Relaxed structures from a DFT study of SiI3 adsorbed on Mo(111)

They can include metastable forms and reference structures, such as a clean host or a free molecule. Learned potentials proposed many of the starting structures, and made any amorphous part.

A slab (I3Mo84Si), relaxed in rev-vdW-DF2 with the first 42 atoms held:
88
Lattice="11.7814 0 0 -5.8907 10.203 0 0 0 27.5" pbc="T T F"
Mo 9.257 0.486 6
Mo 1.683 1.943 6
Mo 5.891 3.401 6
Mo -1.683 4.859 6
Mo 2.525 6.316 6
Mo 6.732 7.774 6
Mo -0.841 9.231 6
Mo 6.732 0.972 6.909
Mo -0.841 2.429 6.909
Mo 3.366 3.887 6.909
Mo 7.574 5.344 6.909
Mo 0 6.802 6.909
Mo 4.208 8.26 6.909
Mo -3.366 9.717 6.909
Mo 0 0 7.818
Mo 4.208 1.458 7.818
Mo 8.415 2.915 7.818
Mo 0.842 4.373 7.818
Mo 5.049 5.83 7.818
Mo -2.525 7.288 7.818
Mo 1.683 8.745 7.818
Mo 9.257 0.486 8.727
Mo 1.683 1.943 8.727
Mo 5.891 3.401 8.727
Mo -1.683 4.859 8.727
Mo 2.525 6.316 8.727
Mo 6.732 7.774 8.727
Mo -0.841 9.231 8.727
Mo 6.732 0.972 9.636
Mo -0.841 2.429 9.636
Mo 3.366 3.887 9.636
Mo 7.574 5.344 9.636
Mo 0 6.802 9.636
Mo 4.208 8.26 9.636
Mo -3.366 9.717 9.636
Mo 0 0 10.545
Mo 4.208 1.458 10.545
Mo 8.415 2.915 10.545
Mo 0.842 4.373 10.545
Mo 5.049 5.83 10.545
Mo -2.525 7.288 10.545
Mo 1.683 8.745 10.545
Mo 1.679 1.944 11.44
Mo 9.256 0.484 11.474
Mo 5.887 3.401 11.47
Mo -1.681 4.861 11.472
Mo 2.527 6.312 11.476
Mo 6.728 7.775 11.475
Mo -0.84 9.233 11.473
Mo 6.736 0.97 12.382
Mo -0.845 2.42 12.369
Mo 3.357 3.885 12.377
Mo 7.567 5.346 12.381
Mo 0.002 6.794 12.387
Mo 4.206 8.251 12.406
Mo -3.37 9.714 12.374
Mo 4.201 1.458 13.309
Mo 8.425 2.913 13.297
Mo 0.849 4.374 13.315
Mo 5.033 5.806 13.313
Mo -2.544 7.309 13.3
Mo 1.683 8.741 13.307
Mo 5.89 10.2 13.311
Mo 1.702 1.948 14.069
Mo 5.884 3.373 14.185
Mo -1.698 4.877 14.182
Mo -0.854 9.231 14.186
Mo 9.243 0.499 14.257
Mo 2.521 6.295 14.268
Mo 6.71 7.777 14.258
Mo 6.735 0.979 15.018
Mo 7.568 5.335 15.004
Mo -0.021 6.82 15.013
Mo 4.182 8.226 15.035
Mo -0.845 2.425 15.096
Mo 3.349 3.87 15.146
Mo -3.375 9.726 15.126
Mo 8.391 2.951 15.803
Mo 0.774 4.362 15.837
Mo 5.088 5.808 15.809
Mo -2.516 7.282 15.8
Mo 1.674 8.742 15.75
Mo 5.868 10.194 15.79
Mo 4.235 1.441 15.879
Si 1.628 1.923 16.549
I -1.425 3.633 17.75
I 4.678 3.748 17.766
I -2.09 9.329 17.758

A slab (I3Mo84Si), relaxed in rev-vdW-DF2 with the first 42 atoms held:
88
Lattice="11.7814 0 0 -5.8907 10.203 0 0 0 27.5" pbc="T T F"
Mo 9.257 0.486 6
Mo 1.683 1.943 6
Mo 5.891 3.401 6
Mo -1.683 4.859 6
Mo 2.525 6.316 6
Mo 6.732 7.774 6
Mo -0.841 9.231 6
Mo 6.732 0.972 6.909
Mo -0.841 2.429 6.909
Mo 3.366 3.887 6.909
Mo 7.574 5.344 6.909
Mo 0 6.802 6.909
Mo 4.208 8.26 6.909
Mo -3.366 9.717 6.909
Mo 0 0 7.818
Mo 4.208 1.458 7.818
Mo 8.415 2.915 7.818
Mo 0.842 4.373 7.818
Mo 5.049 5.83 7.818
Mo -2.525 7.288 7.818
Mo 1.683 8.745 7.818
Mo 9.257 0.486 8.727
Mo 1.683 1.943 8.727
Mo 5.891 3.401 8.727
Mo -1.683 4.859 8.727
Mo 2.525 6.316 8.727
Mo 6.732 7.774 8.727
Mo -0.841 9.231 8.727
Mo 6.732 0.972 9.636
Mo -0.841 2.429 9.636
Mo 3.366 3.887 9.636
Mo 7.574 5.344 9.636
Mo 0 6.802 9.636
Mo 4.208 8.26 9.636
Mo -3.366 9.717 9.636
Mo 0 0 10.545
Mo 4.208 1.458 10.545
Mo 8.415 2.915 10.545
Mo 0.842 4.373 10.545
Mo 5.049 5.83 10.545
Mo -2.525 7.288 10.545
Mo 1.683 8.745 10.545
Mo 9.259 0.489 11.469
Mo 1.684 1.94 11.47
Mo 5.89 3.401 11.474
Mo -1.688 4.854 11.467
Mo 2.531 6.314 11.466
Mo 6.727 7.774 11.467
Mo -0.843 9.237 11.467
Mo -0.002 6.798 12.336
Mo 6.733 0.961 12.401
Mo -0.837 2.431 12.397
Mo 3.359 3.881 12.4
Mo 7.574 5.346 12.401
Mo 4.199 8.259 12.394
Mo -3.366 9.705 12.397
Mo 4.203 1.458 13.299
Mo 8.406 2.914 13.3
Mo 0.83 4.39 13.261
Mo 5.048 5.826 13.299
Mo -2.509 7.283 13.265
Mo 1.667 8.727 13.264
Mo 5.886 10.202 13.297
Mo -1.691 4.857 14.23
Mo 2.522 6.311 14.225
Mo -0.848 9.228 14.228
Mo 9.237 0.471 14.263
Mo 1.668 1.955 14.267
Mo 5.884 3.399 14.291
Mo 6.743 7.769 14.262
Mo 6.734 0.935 15.034
Mo -0.837 2.445 15.027
Mo 3.33 3.891 15.033
Mo 7.587 5.364 15.037
Mo -0.006 6.795 15.025
Mo 4.18 8.258 15.023
Mo -3.365 9.695 15.026
Mo 4.195 1.455 15.739
Mo 8.406 2.904 15.739
Mo 5.043 5.832 15.741
Mo 5.875 10.198 15.738
Mo 0.855 4.307 15.858
Mo -2.608 7.298 15.862
Mo 1.719 8.79 15.857
Si -0.05 6.8 17.384
I 0.703 4.536 18.678
I -2.407 7.242 18.684
I 1.485 8.596 18.683

A slab (I3Mo84Si), relaxed in rev-vdW-DF2 with the first 42 atoms held:
88
Lattice="11.7814 0 0 -5.8907 10.203 0 0 0 27.5" pbc="T T F"
Mo 9.257 0.486 6
Mo 1.683 1.943 6
Mo 5.891 3.401 6
Mo -1.683 4.859 6
Mo 2.525 6.316 6
Mo 6.732 7.774 6
Mo -0.841 9.231 6
Mo 6.732 0.972 6.909
Mo -0.841 2.429 6.909
Mo 3.366 3.887 6.909
Mo 7.574 5.344 6.909
Mo 0 6.802 6.909
Mo 4.208 8.26 6.909
Mo -3.366 9.717 6.909
Mo 0 0 7.818
Mo 4.208 1.458 7.818
Mo 8.415 2.915 7.818
Mo 0.842 4.373 7.818
Mo 5.049 5.83 7.818
Mo -2.525 7.288 7.818
Mo 1.683 8.745 7.818
Mo 9.257 0.486 8.727
Mo 1.683 1.943 8.727
Mo 5.891 3.401 8.727
Mo -1.683 4.859 8.727
Mo 2.525 6.316 8.727
Mo 6.732 7.774 8.727
Mo -0.841 9.231 8.727
Mo 6.732 0.972 9.636
Mo -0.841 2.429 9.636
Mo 3.366 3.887 9.636
Mo 7.574 5.344 9.636
Mo 0 6.802 9.636
Mo 4.208 8.26 9.636
Mo -3.366 9.717 9.636
Mo 0 0 10.545
Mo 4.208 1.458 10.545
Mo 8.415 2.915 10.545
Mo 0.842 4.373 10.545
Mo 5.049 5.83 10.545
Mo -2.525 7.288 10.545
Mo 1.683 8.745 10.545
Mo 1.681 1.943 11.439
Mo 9.258 0.49 11.474
Mo 5.889 3.402 11.473
Mo -1.685 4.858 11.472
Mo 2.525 6.311 11.47
Mo 6.729 7.772 11.475
Mo -0.84 9.234 11.471
Mo 6.735 0.978 12.396
Mo -0.845 2.42 12.371
Mo 3.369 3.877 12.379
Mo 7.563 5.339 12.395
Mo -0.004 6.791 12.372
Mo 4.213 8.257 12.392
Mo -3.371 9.712 12.371
Mo 11.777 -0.001 13.31
Mo 4.207 1.467 13.313
Mo 8.424 2.917 13.312
Mo 0.84 4.369 13.31
Mo 5.035 5.801 13.313
Mo -2.539 7.296 13.297
Mo 1.683 8.744 13.299
Mo 1.682 1.962 14.068
Mo -1.685 4.86 14.187
Mo 2.511 6.301 14.184
Mo -0.841 9.22 14.178
Mo 9.245 0.5 14.259
Mo 5.876 3.383 14.269
Mo 6.727 7.763 14.257
Mo 6.75 0.964 15.032
Mo 7.572 5.343 15.03
Mo -0.013 6.808 15.001
Mo 4.176 8.223 15.014
Mo -0.833 2.429 15.12
Mo 3.351 3.862 15.146
Mo -3.382 9.716 15.099
Mo 4.209 1.398 15.841
Mo 8.395 2.955 15.811
Mo 5.025 5.857 15.808
Mo -2.504 7.27 15.796
Mo 1.674 8.734 15.752
Mo 5.876 10.19 15.787
Mo 0.811 4.402 15.873
Si 1.68 1.886 16.549
I -2.076 9.312 17.743
I -1.395 3.606 17.762
I 3.034 5.175 17.752

A slab (I3Mo84Si), relaxed in rev-vdW-DF2 with the first 42 atoms held:
88
Lattice="11.7814 0 0 -5.8907 10.203 0 0 0 27.5" pbc="T T F"
Mo 9.257 0.486 6
Mo 1.683 1.943 6
Mo 5.891 3.401 6
Mo -1.683 4.859 6
Mo 2.525 6.316 6
Mo 6.732 7.774 6
Mo -0.841 9.231 6
Mo 6.732 0.972 6.909
Mo -0.841 2.429 6.909
Mo 3.366 3.887 6.909
Mo 7.574 5.344 6.909
Mo 0 6.802 6.909
Mo 4.208 8.26 6.909
Mo -3.366 9.717 6.909
Mo 0 0 7.818
Mo 4.208 1.458 7.818
Mo 8.415 2.915 7.818
Mo 0.842 4.373 7.818
Mo 5.049 5.83 7.818
Mo -2.525 7.288 7.818
Mo 1.683 8.745 7.818
Mo 9.257 0.486 8.727
Mo 1.683 1.943 8.727
Mo 5.891 3.401 8.727
Mo -1.683 4.859 8.727
Mo 2.525 6.316 8.727
Mo 6.732 7.774 8.727
Mo -0.841 9.231 8.727
Mo 6.732 0.972 9.636
Mo -0.841 2.429 9.636
Mo 3.366 3.887 9.636
Mo 7.574 5.344 9.636
Mo 0 6.802 9.636
Mo 4.208 8.26 9.636
Mo -3.366 9.717 9.636
Mo 0 0 10.545
Mo 4.208 1.458 10.545
Mo 8.415 2.915 10.545
Mo 0.842 4.373 10.545
Mo 5.049 5.83 10.545
Mo -2.525 7.288 10.545
Mo 1.683 8.745 10.545
Mo 9.256 0.484 11.469
Mo 1.679 1.945 11.462
Mo 5.894 3.401 11.466
Mo -1.683 4.858 11.466
Mo 2.524 6.317 11.469
Mo 6.732 7.772 11.469
Mo -0.838 9.225 11.466
Mo 6.726 0.964 12.375
Mo -0.85 2.428 12.393
Mo 3.367 3.885 12.396
Mo 7.578 5.337 12.367
Mo 0.001 6.797 12.393
Mo 4.203 8.245 12.4
Mo -3.365 9.713 12.387
Mo 11.777 0 13.298
Mo 4.209 1.448 13.261
Mo 8.406 2.911 13.302
Mo 0.844 4.366 13.298
Mo 5.051 5.828 13.3
Mo -2.535 7.281 13.301
Mo 1.678 8.749 13.302
Mo 9.254 0.497 14.233
Mo 5.883 3.387 14.208
Mo 1.695 1.943 14.252
Mo -1.691 4.852 14.257
Mo 2.524 6.32 14.288
Mo 6.717 7.776 14.253
Mo -0.853 9.233 14.257
Mo -0.858 2.428 15.026
Mo 3.378 3.876 15.036
Mo 7.578 5.348 15.033
Mo -0.013 6.794 15.023
Mo 4.201 8.257 15.037
Mo -3.369 9.715 15.023
Mo 6.701 0.983 15.06
Mo 0 0 15.742
Mo 0.826 4.378 15.743
Mo 4.156 1.425 15.799
Mo 8.418 2.923 15.816
Mo 5.016 5.813 15.789
Mo -2.514 7.313 15.76
Mo 1.677 8.7 15.773
I 7.751 0.837 17.778
I 7.043 4.901 17.793
I 3.919 2.158 18.55
Si 6.295 2.399 19.543
